Relaxed structures from a DFT study of RuO2 adsorbed on Ru(0001) precovered with 3.9 CO per nm²

They can include metastable forms and reference structures, such as a clean host or a free molecule. Learned potentials proposed many of the starting structures, and made any amorphous part.

A slab (C4O6Ru65), relaxed in rev-vdW-DF2 with the first 32 atoms held:
75
Lattice="10.8425 0 0 -5.4212 9.3898 0 0 0 22.5" pbc="T T F"
Ru 0 1.565 6
Ru 2.711 1.565 6
Ru 5.421 1.565 6
Ru 8.132 1.565 6
Ru -1.355 3.912 6
Ru 1.355 3.912 6
Ru 4.066 3.912 6
Ru 6.777 3.912 6
Ru -2.711 6.26 6
Ru 0 6.26 6
Ru 2.711 6.26 6
Ru 5.421 6.26 6
Ru -4.066 8.607 6
Ru -1.355 8.607 6
Ru 1.355 8.607 6
Ru 4.066 8.607 6
Ru 1.355 0.783 8.138
Ru 4.066 0.783 8.138
Ru 6.777 0.783 8.138
Ru 9.487 0.783 8.138
Ru 0 3.13 8.138
Ru 2.711 3.13 8.138
Ru 5.421 3.13 8.138
Ru 8.132 3.13 8.138
Ru -1.355 5.477 8.138
Ru 1.355 5.477 8.138
Ru 4.066 5.477 8.138
Ru 6.777 5.477 8.138
Ru -2.711 7.825 8.138
Ru 0 7.825 8.138
Ru 2.711 7.825 8.138
Ru 5.421 7.825 8.138
Ru 5.449 6.26 10.249
Ru -1.368 8.624 10.217
Ru 4.097 8.614 10.236
Ru 8.128 1.55 10.274
Ru 0.005 1.565 10.262
Ru 2.708 1.562 10.267
Ru 5.453 1.562 10.291
Ru -1.346 3.913 10.252
Ru 1.377 3.925 10.271
Ru 4.071 3.895 10.274
Ru 6.771 3.912 10.257
Ru -2.704 6.244 10.257
Ru 0.013 6.234 10.278
Ru 2.7 6.252 10.268
Ru -4.06 8.611 10.252
Ru 1.366 8.602 10.297
Ru 1.349 0.769 12.315
Ru 4.043 0.815 12.312
Ru 9.526 0.777 12.314
Ru 2.742 3.107 12.323
Ru 5.421 3.1 12.322
Ru -1.379 5.472 12.323
Ru 6.79 5.473 12.313
Ru -0.165 7.763 12.31
Ru 2.899 7.796 12.325
Ru 5.405 7.846 12.305
Ru 0.034 3.137 12.43
Ru 8.112 3.135 12.439
Ru 4.114 5.455 12.445
Ru -2.705 7.829 12.441
Ru 6.767 0.786 12.481
Ru 1.359 5.518 12.523
Ru 1.349 7.933 14.123
C 0.29 3.063 14.311
C 7.958 3.269 14.325
C 4.3 5.345 14.328
C -2.835 7.824 14.331
O 6.778 0.375 14.428
O 1.295 6.083 14.41
O 0.432 3.018 15.456
O 7.865 3.353 15.474
O 4.407 5.279 15.477
O -2.895 7.818 15.486

A slab (C4O6Ru65), relaxed in rev-vdW-DF2 with the first 32 atoms held:
75
Lattice="10.8425 0 0 -5.4212 9.3898 0 0 0 22.5" pbc="T T F"
Ru 0 1.565 6
Ru 2.711 1.565 6
Ru 5.421 1.565 6
Ru 8.132 1.565 6
Ru -1.355 3.912 6
Ru 1.355 3.912 6
Ru 4.066 3.912 6
Ru 6.777 3.912 6
Ru -2.711 6.26 6
Ru 0 6.26 6
Ru 2.711 6.26 6
Ru 5.421 6.26 6
Ru -4.066 8.607 6
Ru -1.355 8.607 6
Ru 1.355 8.607 6
Ru 4.066 8.607 6
Ru 1.355 0.783 8.138
Ru 4.066 0.783 8.138
Ru 6.777 0.783 8.138
Ru 9.487 0.783 8.138
Ru 0 3.13 8.138
Ru 2.711 3.13 8.138
Ru 5.421 3.13 8.138
Ru 8.132 3.13 8.138
Ru -1.355 5.477 8.138
Ru 1.355 5.477 8.138
Ru 4.066 5.477 8.138
Ru 6.777 5.477 8.138
Ru -2.711 7.825 8.138
Ru 0 7.825 8.138
Ru 2.711 7.825 8.138
Ru 5.421 7.825 8.138
Ru 1.361 3.885 10.226
Ru -4.082 8.611 10.25
Ru -1.364 8.623 10.209
Ru 0.008 1.559 10.264
Ru 2.72 1.553 10.263
Ru 5.419 1.567 10.266
Ru 8.144 1.571 10.251
Ru -1.355 3.919 10.287
Ru 4.078 3.906 10.254
Ru 6.786 3.908 10.279
Ru -2.695 6.239 10.272
Ru 0.006 6.261 10.295
Ru 2.713 6.275 10.269
Ru 5.446 6.276 10.26
Ru 1.383 8.601 10.268
Ru 4.061 8.586 10.275
Ru 1.387 0.818 12.309
Ru 4.064 0.775 12.312
Ru 0.018 3.111 12.311
Ru 2.7 3.125 12.311
Ru 5.419 3.129 12.314
Ru 8.14 3.164 12.335
Ru 1.487 5.326 12.319
Ru 6.811 5.444 12.326
Ru 5.409 7.818 12.324
Ru -0.054 7.999 12.318
Ru 6.761 0.841 12.436
Ru 9.519 0.782 12.435
Ru 4.119 5.464 12.446
Ru -2.748 7.843 12.417
Ru -1.375 5.457 12.492
Ru 2.694 7.798 12.519
Ru 0.619 6.591 14.107
C 9.752 0.735 14.317
C 6.548 1.044 14.311
C 4.29 5.339 14.33
C -2.959 7.914 14.302
O -0.936 5.633 14.427
O 2.195 7.551 14.413
O -3.09 7.957 15.45
O 9.885 0.698 15.464
O 6.423 1.159 15.454
O 4.388 5.264 15.479

A slab (C4O6Ru65), relaxed in rev-vdW-DF2 with the first 32 atoms held:
75
Lattice="10.8425 0 0 -5.4212 9.3898 0 0 0 22.5" pbc="T T F"
Ru 0 1.565 6
Ru 2.711 1.565 6
Ru 5.421 1.565 6
Ru 8.132 1.565 6
Ru -1.355 3.912 6
Ru 1.355 3.912 6
Ru 4.066 3.912 6
Ru 6.777 3.912 6
Ru -2.711 6.26 6
Ru 0 6.26 6
Ru 2.711 6.26 6
Ru 5.421 6.26 6
Ru -4.066 8.607 6
Ru -1.355 8.607 6
Ru 1.355 8.607 6
Ru 4.066 8.607 6
Ru 1.355 0.783 8.138
Ru 4.066 0.783 8.138
Ru 6.777 0.783 8.138
Ru 9.487 0.783 8.138
Ru 0 3.13 8.138
Ru 2.711 3.13 8.138
Ru 5.421 3.13 8.138
Ru 8.132 3.13 8.138
Ru -1.355 5.477 8.138
Ru 1.355 5.477 8.138
Ru 4.066 5.477 8.138
Ru 6.777 5.477 8.138
Ru -2.711 7.825 8.138
Ru 0 7.825 8.138
Ru 2.711 7.825 8.138
Ru 5.421 7.825 8.138
Ru 2.71 1.566 10.238
Ru 5.425 1.574 10.247
Ru 1.368 3.881 10.225
Ru -1.374 8.617 10.216
Ru 0.008 1.546 10.262
Ru 8.156 1.577 10.264
Ru -1.367 3.935 10.267
Ru 4.083 3.908 10.274
Ru 6.789 3.902 10.264
Ru -2.686 6.253 10.284
Ru 0.004 6.258 10.294
Ru 2.72 6.278 10.296
Ru 5.424 6.269 10.254
Ru -4.059 8.598 10.27
Ru 1.371 8.602 10.257
Ru 4.055 8.604 10.292
Ru 1.343 0.765 12.312
Ru 9.509 0.759 12.325
Ru 2.715 3.159 12.308
Ru 5.417 3.159 12.32
Ru 8.143 3.166 12.325
Ru 1.499 5.338 12.323
Ru 4.091 5.455 12.325
Ru 5.414 7.838 12.324
Ru -2.734 7.855 12.309
Ru -0.04 8.008 12.311
Ru 4.044 0.789 12.438
Ru 6.808 0.851 12.438
Ru -0.003 3.088 12.421
Ru -1.347 5.491 12.485
Ru 6.784 5.481 12.451
Ru 2.711 7.814 12.513
Ru 0.635 6.658 14.11
C 3.8 0.921 14.312
C 7.02 1.087 14.308
C -0.039 2.899 14.307
C 6.722 5.54 14.346
O -0.999 5.818 14.409
O 2.272 7.5 14.423
O 7.138 1.231 15.449
O 3.676 0.983 15.461
O -0.061 2.784 15.458
O 6.694 5.572 15.5

A slab (C4O6Ru65), relaxed in rev-vdW-DF2 with the first 32 atoms held:
75
Lattice="10.8425 0 0 -5.4212 9.3898 0 0 0 22.5" pbc="T T F"
Ru 0 1.565 6
Ru 2.711 1.565 6
Ru 5.421 1.565 6
Ru 8.132 1.565 6
Ru -1.355 3.912 6
Ru 1.355 3.912 6
Ru 4.066 3.912 6
Ru 6.777 3.912 6
Ru -2.711 6.26 6
Ru 0 6.26 6
Ru 2.711 6.26 6
Ru 5.421 6.26 6
Ru -4.066 8.607 6
Ru -1.355 8.607 6
Ru 1.355 8.607 6
Ru 4.066 8.607 6
Ru 1.355 0.783 8.138
Ru 4.066 0.783 8.138
Ru 6.777 0.783 8.138
Ru 9.487 0.783 8.138
Ru 0 3.13 8.138
Ru 2.711 3.13 8.138
Ru 5.421 3.13 8.138
Ru 8.132 3.13 8.138
Ru -1.355 5.477 8.138
Ru 1.355 5.477 8.138
Ru 4.066 5.477 8.138
Ru 6.777 5.477 8.138
Ru -2.711 7.825 8.138
Ru 0 7.825 8.138
Ru 2.711 7.825 8.138
Ru 5.421 7.825 8.138
Ru 2.71 1.577 10.25
Ru 5.434 1.552 10.242
Ru -1.366 8.607 10.232
Ru 0.008 1.534 10.255
Ru 8.139 1.568 10.282
Ru -1.358 3.921 10.277
Ru 1.362 3.905 10.262
Ru 4.063 3.904 10.258
Ru 6.796 3.911 10.263
Ru -2.69 6.246 10.301
Ru 0.001 6.242 10.288
Ru 5.431 6.242 10.255
Ru 2.729 6.263 10.253
Ru -4.049 8.61 10.255
Ru 1.368 8.616 10.273
Ru 4.061 8.61 10.272
Ru 1.36 0.783 12.312
Ru 6.802 0.782 12.335
Ru 9.446 0.761 12.325
Ru 2.719 3.138 12.313
Ru 8.126 3.127 12.329
Ru 4.081 5.458 12.309
Ru 6.792 5.474 12.318
Ru -2.74 7.827 12.308
Ru -0.024 7.983 12.342
Ru 0.005 3.076 12.428
Ru 5.445 3.139 12.442
Ru 1.499 5.412 12.378
Ru 2.672 7.817 12.417
Ru 5.429 7.824 12.435
Ru 4.042 0.77 12.454
Ru -1.458 5.42 12.47
O 2.166 6.54 13.98
Ru 0.162 6.521 14.133
C 3.844 0.667 14.33
C 0.034 2.895 14.313
C 5.582 3.314 14.321
C 5.37 7.876 14.327
O -1.499 5.773 14.433
O 3.735 0.589 15.48
O 0.058 2.801 15.467
O 5.658 3.417 15.471
O 5.328 7.904 15.483

A slab (C4O6Ru65), relaxed in rev-vdW-DF2 with the first 32 atoms held:
75
Lattice="10.8425 0 0 -5.4212 9.3898 0 0 0 22.5" pbc="T T F"
Ru 0 1.565 6
Ru 2.711 1.565 6
Ru 5.421 1.565 6
Ru 8.132 1.565 6
Ru -1.355 3.912 6
Ru 1.355 3.912 6
Ru 4.066 3.912 6
Ru 6.777 3.912 6
Ru -2.711 6.26 6
Ru 0 6.26 6
Ru 2.711 6.26 6
Ru 5.421 6.26 6
Ru -4.066 8.607 6
Ru -1.355 8.607 6
Ru 1.355 8.607 6
Ru 4.066 8.607 6
Ru 1.355 0.783 8.138
Ru 4.066 0.783 8.138
Ru 6.777 0.783 8.138
Ru 9.487 0.783 8.138
Ru 0 3.13 8.138
Ru 2.711 3.13 8.138
Ru 5.421 3.13 8.138
Ru 8.132 3.13 8.138
Ru -1.355 5.477 8.138
Ru 1.355 5.477 8.138
Ru 4.066 5.477 8.138
Ru 6.777 5.477 8.138
Ru -2.711 7.825 8.138
Ru 0 7.825 8.138
Ru 2.711 7.825 8.138
Ru 5.421 7.825 8.138
Ru 2.71 1.568 10.245
Ru 5.427 1.572 10.248
Ru 1.373 3.885 10.218
Ru -1.373 8.614 10.208
Ru 0.004 1.544 10.262
Ru 8.158 1.574 10.256
Ru -1.362 3.931 10.271
Ru 4.076 3.896 10.26
Ru 6.781 3.911 10.277
Ru -2.694 6.25 10.297
Ru 0.009 6.253 10.299
Ru 2.716 6.278 10.273
Ru 5.436 6.267 10.26
Ru -4.058 8.608 10.277
Ru 1.378 8.6 10.261
Ru 4.053 8.595 10.282
Ru 9.504 0.746 12.325
Ru 1.339 0.77 12.314
Ru 2.7 3.151 12.308
Ru 5.441 3.15 12.318
Ru 8.129 3.177 12.328
Ru 1.482 5.343 12.321
Ru 6.809 5.468 12.328
Ru -2.747 7.834 12.312
Ru 5.43 7.843 12.326
Ru -0.043 8.011 12.306
Ru 4.042 0.784 12.434
Ru 6.807 0.851 12.436
Ru -0.002 3.087 12.419
Ru 4.115 5.455 12.448
Ru -1.38 5.481 12.491
Ru 2.7 7.822 12.521
Ru 0.61 6.655 14.103
C 3.736 0.931 14.299
C 6.963 1.076 14.314
C -0.014 2.905 14.307
C 4.273 5.344 14.335
O -1.008 5.795 14.418
O 2.22 7.54 14.426
O 3.577 1.004 15.444
O 7.042 1.209 15.459
O -0.017 2.794 15.458
O 4.361 5.271 15.485

A slab (C4O4Ru64), relaxed in rev-vdW-DF2 with the first 32 atoms held:
72
Lattice="10.8425 0 0 -5.4212 9.3898 0 0 0 22.5" pbc="T T F"
Ru 0 1.565 6
Ru 2.711 1.565 6
Ru 5.421 1.565 6
Ru 8.132 1.565 6
Ru -1.355 3.912 6
Ru 1.355 3.912 6
Ru 4.066 3.912 6
Ru 6.777 3.912 6
Ru -2.711 6.26 6
Ru 0 6.26 6
Ru 2.711 6.26 6
Ru 5.421 6.26 6
Ru -4.066 8.607 6
Ru -1.355 8.607 6
Ru 1.355 8.607 6
Ru 4.066 8.607 6
Ru 1.355 0.783 8.138
Ru 4.066 0.783 8.138
Ru 6.777 0.783 8.138
Ru 9.487 0.783 8.138
Ru 0 3.13 8.138
Ru 2.711 3.13 8.138
Ru 5.421 3.13 8.138
Ru 8.132 3.13 8.138
Ru -1.355 5.477 8.138
Ru 1.355 5.477 8.138
Ru 4.066 5.477 8.138
Ru 6.777 5.477 8.138
Ru -2.711 7.825 8.138
Ru 0 7.825 8.138
Ru 2.711 7.825 8.138
Ru 5.421 7.825 8.138
Ru 0.008 1.555 10.267
Ru 2.704 1.57 10.25
Ru 5.426 1.569 10.254
Ru 8.148 1.572 10.257
Ru -1.363 3.918 10.256
Ru 1.371 3.913 10.261
Ru 4.081 3.906 10.278
Ru 6.781 3.896 10.264
Ru 0.006 6.249 10.284
Ru -2.7 6.264 10.267
Ru 2.717 6.261 10.293
Ru 5.419 6.262 10.252
Ru -4.052 8.602 10.265
Ru -1.343 8.603 10.257
Ru 1.354 8.6 10.251
Ru 4.064 8.608 10.28
Ru 1.335 0.758 12.321
Ru 9.511 0.765 12.322
Ru 5.414 3.14 12.329
Ru 8.138 3.138 12.322
Ru 2.724 3.155 12.324
Ru -1.347 5.501 12.323
Ru 1.367 5.493 12.331
Ru 4.057 5.475 12.329
Ru -2.7 7.824 12.323
Ru 0 7.799 12.329
Ru 2.717 7.814 12.326
Ru 5.414 7.842 12.327
Ru 4.036 0.793 12.439
Ru 6.808 0.792 12.444
Ru 6.775 5.475 12.45
Ru 0 3.134 12.45
C 3.811 0.819 14.318
C 7.013 0.824 14.324
C -0.003 3.111 14.341
C 6.789 5.48 14.341
O 3.687 0.833 15.469
O 7.128 0.85 15.476
O -0.004 3.093 15.498
O 6.801 5.481 15.498
